Relaxed structures: P63/mmc Nd(0001) on P-3m1 La2O2Se(01-11)

11 cells of Nd(0001) on 4 of La2O2Se(01-11), with [5-4-10] along [10-1-1]; the film is strained by +3.7% and −3.4% in the plane and −0.5% along its normal. The learned potential PET-MAD placed the film on the substrate, for up to three pairs of terminations. DFT then relaxed up to 6 Å on each side of the interface, with the rest of the substrate held and the rest of the film rigid, and the same atoms of each slab alone.

The interface (La48Nd44O48Se24), relaxed in r2SCAN+rVV10:
164
Lattice="6.111 7.9754 0 -10.185 7.9754 0 0 0 43.2" pbc="T T F"
O -4.077 3.3 7.483
O -0.003 3.3 7.483
O -6.114 11.276 7.483
O -2.04 11.276 7.483
La -2.043 2.239 8.007
Se -6.113 7.755 7.968
Se -2.039 7.755 7.968
Se 2.035 7.755 7.968
La -8.154 10.214 8.007
La -4.08 10.214 8.007
La -0.006 10.214 8.007
Se -4.076 15.73 7.968
La -4.076 5.404 8.393
La -0.002 5.404 8.393
La 4.072 5.403 8.393
La -2.039 13.379 8.393
O -2.038 4.385 9.161
O 2.037 4.385 9.161
O -4.074 12.36 9.161
O 0 12.36 9.161
O -2.039 1.717 10.351
O -8.15 9.692 10.351
O -4.076 9.692 10.351
O -0.002 9.692 10.351
La -0.004 0.635 11.104
La -6.115 8.611 11.104
La -2.041 8.611 11.104
La 2.033 8.611 11.104
Se -4.076 6.25 11.298
Se -0.002 6.25 11.298
Se 4.072 6.25 11.298
Se -2.039 14.226 11.298
La -2.038 3.863 11.465
La 2.036 3.863 11.465
La -4.075 11.839 11.465
La -0.001 11.839 11.465
O 0 2.789 12.189
O -6.111 10.764 12.189
O -2.037 10.764 12.189
O 2.037 10.764 12.189
O 0 0.161 13.515
O -6.111 8.137 13.515
O -2.037 8.137 13.515
O 2.037 8.137 13.515
La -8.148 7.051 14.291
La -4.074 7.051 14.291
La 0 7.051 14.291
La 4.074 7.051 14.291
Se -2.037 4.683 14.434
Se 2.037 4.683 14.434
Se -4.074 12.658 14.434
Se 0 12.658 14.434
La 0 2.314 14.577
La -6.111 10.289 14.577
La -2.037 10.289 14.577
La 2.037 10.289 14.577
O -8.148 9.204 15.353
O -4.074 9.204 15.353
O 0 9.204 15.353
O 4.074 9.204 15.353
O -8.148 6.576 16.679
O -4.074 6.576 16.679
O 0 6.576 16.679
O 4.074 6.576 16.679
La -6.111 5.49 17.455
La -2.037 5.49 17.455
La 2.037 5.49 17.455
La -4.074 13.466 17.455
Se 0 3.122 17.598
Se -6.111 11.097 17.598
Se -2.037 11.097 17.598
Se 2.037 11.097 17.598
La -8.148 8.728 17.741
La -4.074 8.728 17.741
La 0 8.728 17.741
La 4.074 8.728 17.741
O -6.111 7.643 18.517
O -2.037 7.643 18.517
O 2.037 7.643 18.517
O -4.074 15.618 18.517
O -6.145 5.006 19.83
O -2.009 5.003 19.824
O 2.067 5.028 19.843
O -4.092 13.006 19.835
La -4.074 3.923 20.564
La 0.016 3.919 20.594
La -6.101 11.906 20.622
La -2.054 11.899 20.609
Se -8.149 9.532 20.801
Se -4.081 9.532 20.778
Se 0.007 9.523 20.769
Se 4.087 9.51 20.779
La -6.122 7.171 20.911
La -2.032 7.178 20.887
La 2.045 7.171 20.921
La -4.07 15.147 20.91
O -4.07 6.093 21.578
O 0.023 6.09 21.655
O 4.088 6.122 21.71
O -2.074 14.067 21.675
O -4.042 3.428 22.89
O 0.007 3.43 22.954
O -6.076 11.448 23.005
O -2.08 11.425 22.99
La -2.044 2.386 23.739
La 0.014 10.401 23.729
La -4.085 10.349 23.812
La -8.109 10.411 23.796
La -4.049 5.597 23.922
La -0.033 5.568 23.981
Se -6.126 7.964 23.95
Se -2.02 7.965 23.95
La -2.034 13.538 24.029
La 4.096 5.609 24.061
Se 2.035 7.959 24.334
Se 0.008 0.009 24.483
O 0.013 12.595 24.609
O -2.055 4.585 24.73
O 2.121 4.579 24.887
O -4.114 12.456 25.187
Nd -2.28 7.357 26.892
Nd -5.804 8.275 26.905
Nd -2.148 3.86 27.023
Nd -5.781 4.676 26.961
Nd 1.31 5.464 27.035
Nd 4.028 8.204 26.989
Nd -5.869 11.727 27.016
Nd 0.779 9.189 27.121
Nd -3.406 14.2 27.108
Nd 0.916 1.867 27.183
Nd -2.616 10.808 27.253
Nd 3.219 5.909 29.812
Nd -3.565 5.33 29.938
Nd -6.994 6.493 29.897
Nd -0.272 7.251 29.878
Nd -7.067 10.163 29.942
Nd -0.11 3.697 29.999
Nd -3.693 8.863 29.962
Nd 2.773 9.595 29.989
Nd -0.539 10.822 30.03
Nd 0.005 0.128 30.053
Nd -3.879 12.332 30.062
Nd -1.251 1.895 32.979
Nd 1.897 4.07 32.979
Nd -1.436 5.52 32.979
Nd -4.77 6.97 32.979
Nd 1.712 7.695 32.979
Nd -8.103 8.42 32.979
Nd -1.622 9.145 32.979
Nd -4.955 10.595 32.979
Nd 1.527 11.32 32.979
Nd -1.807 12.771 32.979
Nd -5.14 14.221 32.979
Nd -0.115 0.233 35.78
Nd -0.3 3.858 35.78
Nd -3.634 5.308 35.78
Nd 2.848 6.033 35.78
Nd -6.967 6.758 35.78
Nd -0.486 7.483 35.78
Nd -3.819 8.933 35.78
Nd 2.662 9.658 35.78
Nd -7.152 10.383 35.78
Nd -0.671 11.108 35.78
Nd -4.004 12.558 35.78

The strained slab of P63/mmc Nd(0001) alone (Nd44), relaxed in r2SCAN+rVV10:
44
Lattice="6.111 7.9754 0 -10.185 7.9754 0 0 0 22.4" pbc="T T F"
Nd 1.405 1.836 7.027
Nd -1.911 3.257 7.009
Nd -5.267 4.714 7.019
Nd 1.22 5.453 7.022
Nd -2.092 6.892 6.985
Nd 4.382 7.605 6.971
Nd -5.447 8.331 7.007
Nd 1.04 9.079 7.04
Nd -2.296 10.531 6.991
Nd -5.63 11.966 7.014
Nd -2.475 14.137 7.016
Nd 0.201 3.517 9.802
Nd -3.116 4.97 9.766
Nd 3.357 5.689 9.782
Nd -6.466 6.407 9.795
Nd 0.015 7.136 9.79
Nd -9.792 7.86 9.772
Nd -3.305 8.587 9.762
Nd 3.182 9.313 9.778
Nd -6.639 10.037 9.784
Nd -0.166 10.766 9.798
Nd -3.493 12.215 9.785
Nd -1.326 2.36 12.786
Nd -4.659 3.81 12.786
Nd 1.822 4.535 12.786
Nd -1.511 5.985 12.786
Nd 4.97 6.71 12.786
Nd -4.845 7.436 12.786
Nd 1.637 8.161 12.786
Nd -8.178 8.886 12.786
Nd -1.697 9.611 12.786
Nd -5.03 11.061 12.786
Nd -1.882 13.236 12.786
Nd -0.19 0.698 15.587
Nd -0.375 4.323 15.587
Nd -3.709 5.773 15.587
Nd 2.773 6.498 15.587
Nd -7.042 7.223 15.587
Nd -0.561 7.948 15.587
Nd -3.894 9.398 15.587
Nd 2.588 10.123 15.587
Nd -7.227 10.848 15.587
Nd -0.746 11.573 15.587
Nd -4.079 13.024 15.587
